Relaxed structures: P-3m1 Ge2Sb2Te5(0001) on Fm-3m PbF2(111)

1 cell of Ge2Sb2Te5(0001) on 1 of PbF2(111), with [2-1-10] along [10-1]; the film is strained by −1.8% and −1.8% in the plane and +1.9% along its normal. The learned potential PET-MAD placed the film on the substrate, for up to three pairs of terminations. DFT then relaxed up to 6 Å on each side of the interface, with the rest of the substrate held and the rest of the film rigid, and the same atoms of each slab alone.

The interface (12 F, 4 Ge, 6 Pb, 4 Sb and 10 Te atoms), relaxed in r2SCAN+rVV10:
36
Lattice="4.1675 0 0 -2.0838 3.6092 0 0 0 67.2" pbc="T T F"
F -0.001 0.006 7.054
Pb 2.077 1.208 7.717
F -0.001 2.412 8.644
F 2.085 1.206 10.179
Pb -0.003 2.409 11.104
F 0 0 11.974
F 0 2.406 13.676
Pb 0 0 14.526
F 2.084 1.203 15.377
F 0 0 17.078
Pb 2.084 1.203 17.929
F 0 2.406 18.78
F 2.084 1.203 20.481
Pb 0 2.406 21.338
F 0 0.001 22.262
F 0 2.405 23.802
Pb 0 0 24.703
F 2.084 1.203 25.349
Te -0.007 2.411 27.961
Sb 4.149 0.01 29.697
Te 2.078 1.206 31.753
Ge -0.016 2.413 33.448
Te 4.152 0.009 35.197
Ge 2.068 1.21 36.945
Te -0.015 2.415 38.634
Sb 4.153 0.008 40.7
Te 2.068 1.212 42.437
Te -0.016 2.415 45.615
Sb 4.152 0.008 47.352
Te 2.068 1.212 49.418
Ge -0.016 2.413 51.107
Te 4.152 0.009 52.855
Ge 2.068 1.21 54.604
Te -0.014 2.417 56.29
Sb 4.158 0.012 58.344
Te 2.071 1.215 60.084

The strained slab of P-3m1 Ge2Sb2Te5(0001) alone (4 Ge, 4 Sb and 10 Te atoms), relaxed in r2SCAN+rVV10:
18
Lattice="4.1675 0 0 -2.0838 3.6092 0 0 0 46.08" pbc="T T F"
Te -0.013 2.415 6.983
Sb 4.154 0.01 8.721
Te 2.069 1.212 10.775
Ge -0.014 2.411 12.461
Te 4.154 0.007 14.209
Ge 2.071 1.208 15.958
Te -0.013 2.413 17.647
Sb 4.155 0.006 19.713
Te 2.071 1.21 21.45
Te -0.014 2.413 24.628
Sb 4.154 0.006 26.365
Te 2.07 1.209 28.431
Ge -0.014 2.411 30.12
Te 4.154 0.007 31.868
Ge 2.071 1.208 33.617
Te -0.012 2.415 35.303
Sb 4.16 0.009 37.357
Te 2.073 1.212 39.097
